Relaxed point defects in K2GeTeS2 (C2/m)

Each is one defect in a periodic cell, named by the atoms that it adds and removes. Nearby atoms may have rearranged, and its site needn't be the most stable one. Unless it was free, the lattice is the bulk crystal's, which may come from another functional.

Ge in place of one K atom (Ge9K15S16Te8, charge +1), loosely relaxed in r2SCAN+rVV10:
48
Lattice="-5.7993 -6.8805 7.9621 5.7993 -6.8805 -7.9621 7.6052 -6.8805 7.963" pbc="T T T"
Ge 4.85 -6.877 -4.49
K 7.847 -10.334 -2.912
S 4.054 -6.882 -2.141
Ge 6.154 -6.878 -1.475
K 3.882 -10.519 -1.133
S 6.618 -8.568 -0.074
S 6.789 -12.07 -0.019
S -0.047 -8.673 0.135
S -0.06 -5.091 0.134
K 2.824 -13.771 1.083
K 2.734 -6.885 1.061
K 9.586 -10.417 1.151
Ge 7.334 -13.763 1.468
Ge 0.543 -10.453 1.464
Ge 0.544 -3.316 1.465
S 9.463 -13.764 1.838
S 2.674 -10.432 1.827
S 2.675 -3.351 1.827
K 5.589 -10.341 2.929
K -1.154 -6.879 2.952
Te 5.606 -13.768 3.325
Te 5.542 -6.887 3.335
Te -1.095 -10.618 3.42
Te -1.094 -3.137 3.419
Te 1.804 -13.75 4.405
Te 2.01 -6.878 4.514
Te 8.723 -17.173 4.601
Te 8.724 -10.361 4.601
K 8.652 -13.768 4.992
K 2.047 -10.294 5.048
S 4.928 -17.131 6.135
S 4.928 -10.379 6.135
S -1.72 -6.88 6.122
Ge 7.06 -17.18 6.512
Ge 7.06 -10.343 6.511
Ge 0.424 -6.879 6.488
K 4.799 -13.757 6.767
K -1.915 -10.119 6.828
K 4.83 -6.887 6.845
S 7.588 -18.936 7.893
S 0.816 -12.073 7.892
S 0.991 -8.572 7.939
S 7.602 -8.592 7.893
K 3.786 -10.235 9.119
Ge 1.406 -13.763 9.409
S 3.541 -13.763 9.706
K -0.208 -10.312 10.895
K 2.905 -13.767 12.978

Ge in place of one K atom (Ge9K15S16Te8, charge +2, atomic moments summing to 0.6 μB), loosely relaxed in r2SCAN+rVV10:
48
Lattice="-5.7993 -6.8805 7.9621 5.7993 -6.8805 -7.9621 7.6052 -6.8805 7.963" pbc="T T T"
Te 4.682 -9.753 -4.611
Ge 5.077 -6.885 -4.361
K 7.856 -10.38 -2.866
S 4.147 -6.903 -2.154
Ge 6.226 -6.902 -1.381
K 3.825 -10.534 -1.091
S 6.671 -12.071 -0.077
S 6.62 -8.585 0.026
S 0.067 -8.723 0.226
S -0.047 -5.056 0.194
K 2.922 -13.829 1.03
K 2.793 -6.699 1.049
K 9.46 -10.443 1.117
Ge 7.261 -13.756 1.409
Ge 0.591 -10.59 1.42
Ge 0.58 -3.236 1.418
S 9.392 -13.762 1.743
S 2.674 -10.69 1.918
S 2.684 -3.289 1.868
K -1.163 -6.913 2.86
K 5.571 -10.32 2.967
Te 5.618 -13.748 3.333
Te -1.133 -10.913 3.35
Te 5.515 -6.867 3.389
Te 1.913 -13.766 4.504
Te 1.953 -6.902 4.458
Te 8.726 -17.14 4.596
Te 8.712 -10.364 4.587
K 8.731 -13.756 4.865
K 2.033 -10.286 5.102
S -1.777 -6.874 5.99
S 4.944 -16.997 6.175
S 4.927 -10.411 6.17
Ge 0.352 -6.88 6.425
Ge 7.074 -17.134 6.516
Ge 7.061 -10.351 6.505
K 4.899 -13.73 6.824
K -1.955 -10.085 6.808
K 4.813 -6.912 6.825
S 7.576 -18.966 7.796
S 7.644 -8.565 7.826
S 0.859 -8.567 7.898
S 0.794 -12.072 7.964
K 3.664 -10.214 9.099
Ge 1.403 -13.755 9.49
S 3.54 -13.74 9.742
K -0.21 -10.288 10.945
K 2.87 -13.746 12.968
